Relaxed crystal structures

ReTe2Cl12 (P-1), relaxed in r2SCAN+rVV10:
{"group": "P-1", "cell": {"a": 6.474, "b": 6.935, "c": 10.591, "alpha": 71.48, "beta": 88.5, "gamma": 64.66}, "sites": [["Re", "1a", 0, 0, 0], ["Te", "2i", 0.2577, 0.5034, 0.75], ["Cl", "2i", -0.0028, 0.241, 0.7844], ["Cl", "2i", 0.0283, 0.2644, 0.4342], ["Cl", "2i", 0.0787, 0.2219, 0.1017], ["Cl", "2i", 0.399, 0.7817, 0.0104], ["Cl", "2i", 0.4382, 0.7427, 0.694], ["Cl", "2i", 0.4896, 0.2633, 0.6386]]}

VReCl6 (R3), relaxed in r2SCAN+rVV10:
{"group": "R3", "cell": {"a": 5.933, "c": 17.536}, "sites": [["V", "3a", 0, 0, 0.3333], ["Re", "3a", 0, 0, 0.6663], ["Cl", "9b", 0.3437, 0.0094, 0.0792], ["Cl", "9b", 0.6637, 0.0082, 0.9201]]}

VReCl6 (P31m), relaxed in r2SCAN+rVV10:
{"group": "P31m", "cell": {"a": 6.144, "c": 5.797}, "sites": [["V", "1a", 0, 0, 0.02], ["Re", "1a", 0, 0, 0.4922], ["Cl", "3c", 0.317, 0, 0.2605], ["Cl", "3c", 0.696, 0, 0.7465]]}

MoReCl7 (C2/m), relaxed in r2SCAN+rVV10:
{"group": "C2/m", "cell": {"a": 6.099, "b": 23.897, "c": 6.199, "beta": 108.67}, "sites": [["Mo", "4g", 0, 0.0607, 0], ["Re", "4g", 0.5, 0.1457, 0], ["Cl", "4i", 0.2555, 0, 0.2717], ["Cl", "8j", 0.2463, 0.1379, 0.2233], ["Cl", "8j", 0.7443, 0.0706, 0.2313], ["Cl", "8j", 0.7203, 0.2093, 0.2431]]}

WTeCl7 (C2/m), relaxed in r2SCAN+rVV10:
{"group": "C2/m", "cell": {"a": 6.487, "b": 24.296, "c": 6.292, "beta": 108.52}, "sites": [["W", "4g", 0, 0.0547, 0], ["Te", "4g", 0.5, 0.1477, 0], ["Cl", "4i", 0.2666, 0, 0.2588], ["Cl", "8j", 0.2227, 0.1316, 0.224], ["Cl", "8j", 0.7804, 0.0663, 0.2424], ["Cl", "8j", 0.6953, 0.2142, 0.2599]]}
